Relaxed structures: P63/mmc NbSe2(0001) on R-3m Bi2Te3(0001)

7 cells of NbSe2(0001) on 4 of Bi2Te3(0001), with [1-540] along [1-210]; the film is strained by −4.2% and −4.2% in the plane and +2.6% along its normal. The learned potential PET-MAD placed the film on the substrate, for up to three pairs of terminations. DFT then relaxed up to 6 Å on each side of the interface, with the rest of the substrate held and the rest of the film rigid, and the same atoms of each slab alone.

The interface (24 Bi, 14 Nb, 28 Se and 36 Te atoms), relaxed in r2SCAN+rVV10:
102
Lattice="8.7864 0 0 -4.3932 7.6092 0 0 0 56" pbc="T T F"
Te 0.007 0.005 7.168
Te 4.4 0.005 7.168
Te -2.189 3.81 7.168
Te 2.204 3.81 7.168
Bi 2.203 1.273 8.875
Bi 6.597 1.273 8.875
Bi 0.007 5.078 8.875
Bi 4.4 5.078 8.875
Te 0.003 2.54 10.939
Te 4.397 2.54 10.939
Te -2.193 6.345 10.939
Te 2.2 6.345 10.939
Bi 0 0 12.976
Bi 4.393 0 12.976
Bi -2.197 3.805 12.976
Bi 2.197 3.805 12.976
Te 2.197 1.268 14.694
Te 6.59 1.268 14.694
Te 0 5.073 14.694
Te 4.393 5.073 14.694
Te 0 2.536 17.707
Te 4.393 2.536 17.707
Te -2.197 6.341 17.707
Te 2.197 6.341 17.707
Bi 0 0 19.426
Bi 4.393 0 19.426
Bi -2.197 3.805 19.426
Bi 2.197 3.805 19.426
Te 2.197 1.268 21.464
Te 6.59 1.268 21.464
Te 0 5.073 21.464
Te 4.393 5.073 21.464
Bi 0 2.536 23.503
Bi 4.393 2.536 23.503
Bi -2.197 6.341 23.503
Bi 2.197 6.341 23.503
Te 0 0 25.222
Te 4.393 0 25.222
Te -2.197 3.805 25.222
Te 2.197 3.805 25.222
Te 2.197 1.268 28.234
Te 6.59 1.268 28.234
Te 0 5.073 28.234
Te 4.393 5.073 28.234
Bi 0 2.536 29.953
Bi 4.393 2.536 29.953
Bi -2.197 6.341 29.953
Bi 2.197 6.341 29.953
Te 4.377 0.011 31.992
Te -2.201 3.816 31.991
Te 2.181 3.805 31.994
Te 4.397 7.601 31.99
Bi 2.189 1.265 34.049
Bi 6.591 1.267 34.015
Bi -0.003 5.084 34.044
Bi 4.389 5.07 34.041
Te 4.411 2.515 35.735
Te -0.029 2.558 35.739
Te 2.201 6.364 35.749
Te -2.22 6.334 35.755
Se 6.255 0.975 39.002
Se -1.912 4.213 39.003
Se 1.209 5.297 39.037
Se 4.394 6.39 39.037
Se -1.251 7.491 39.034
Se 0.633 2.036 39.13
Se 3.739 3.173 39.091
Nb -2.466 6.046 40.745
Nb 8.085 0.535 40.761
Nb 2.553 1.666 40.789
Nb 5.624 2.745 40.759
Nb -0.099 3.857 40.767
Nb 3.051 5.027 40.769
Nb 0.665 7.132 40.754
Se 0.617 2.036 42.439
Se 6.255 0.966 42.499
Se 3.756 3.165 42.473
Se -1.917 4.217 42.495
Se 1.218 5.306 42.489
Se 4.405 6.389 42.465
Se -1.25 7.462 42.488
Se 1.292 0.257 45.508
Se 4.43 1.344 45.508
Se -1.218 2.432 45.508
Se 1.92 3.519 45.508
Se 5.058 4.606 45.508
Se -0.591 5.693 45.508
Se 2.547 6.78 45.508
Nb 8.197 0.62 47.207
Nb 2.549 1.707 47.207
Nb 5.687 2.794 47.207
Nb 0.039 3.881 47.207
Nb 3.177 4.968 47.207
Nb -2.472 6.055 47.207
Nb 0.666 7.142 47.207
Se 1.292 0.258 48.933
Se 4.43 1.345 48.933
Se -1.218 2.432 48.933
Se 1.92 3.519 48.933
Se 5.058 4.606 48.933
Se -0.59 5.693 48.933
Se 2.548 6.78 48.933

The strained slab of P63/mmc NbSe2(0001) alone (14 Nb and 28 Se atoms), relaxed in r2SCAN+rVV10:
42
Lattice="8.7864 0 0 -4.3932 7.6092 0 0 0 23.04" pbc="T T F"
Se 6.247 0.962 6.592
Se 0.599 2.049 6.592
Se 3.737 3.136 6.592
Se -1.912 4.223 6.592
Se 1.226 5.31 6.592
Se 4.364 6.397 6.592
Se -1.284 7.484 6.592
Nb 8.121 0.593 8.312
Nb 2.473 1.68 8.312
Nb 5.611 2.767 8.312
Nb -0.037 3.854 8.312
Nb 3.101 4.941 8.312
Nb -2.548 6.029 8.312
Nb 0.59 7.115 8.312
Se 6.251 0.954 10.019
Se 0.603 2.041 10.019
Se 3.741 3.128 10.019
Se -1.908 4.215 10.019
Se 1.23 5.302 10.019
Se 4.368 6.389 10.019
Se -1.28 7.476 10.019
Se 1.224 0.243 13
Se 4.362 1.33 13
Se -1.286 2.417 13
Se 1.852 3.504 13
Se 4.99 4.591 13
Se -0.658 5.678 13
Se 2.48 6.765 13
Nb 8.13 0.605 14.698
Nb 2.481 1.692 14.698
Nb 5.619 2.779 14.698
Nb -0.029 3.867 14.698
Nb 3.109 4.954 14.698
Nb -2.54 6.041 14.698
Nb 0.598 7.128 14.698
Se 1.225 0.244 16.425
Se 4.363 1.331 16.425
Se -1.286 2.418 16.425
Se 1.852 3.505 16.425
Se 4.99 4.592 16.425
Se -0.658 5.679 16.425
Se 2.48 6.766 16.425
